Relaxed surfaces of RuCd2Cl6 (C2/m)

Miller indices refer to the conventional cell with roughly a = 6.5 Å, b = 11.3 Å, c = 6.3 Å, beta = 110.4°. A slab's termination, or an adsorbate's site, needn't be the most stable one. Unless it was free, the lattice is the bulk crystal's, which may come from another functional.

A (001) slab (6 Cd, 18 Cl and 3 Ru atoms), relaxed in r2SCAN:
27
Lattice="6.5466 0 0 -3.2651 5.6743 0 0 0 28.9626" pbc="T T F"
Cl 4.562 0.003 7.213
Cl 0.995 1.721 7.212
Cl -2.273 3.956 7.213
Ru 0 0.001 8.564
Cd 3.276 1.891 8.565
Cd 0.005 3.782 8.565
Cl 5.555 1.718 9.917
Cl 2.286 3.953 9.904
Cl -1.281 5.671 9.917
Cl 3.186 2.073 13.128
Cl 0.208 3.795 13.128
Cl 3.188 5.512 13.141
Cd 2.186 0.008 14.481
Cd -1.083 1.899 14.481
Ru 2.192 3.79 14.481
Cl 1.196 2.069 15.822
Cl 4.176 3.786 15.835
Cl 1.198 5.508 15.835
Cl 2.095 0.189 19.046
Cl -0.881 1.91 19.046
Cl 2.098 3.628 19.059
Cd 4.374 0.015 20.398
Ru 1.102 1.906 20.399
Cd -2.168 3.798 20.398
Cl 3.087 1.903 21.75
Cl 0.11 3.625 21.75
Cl 0.107 0.186 21.751
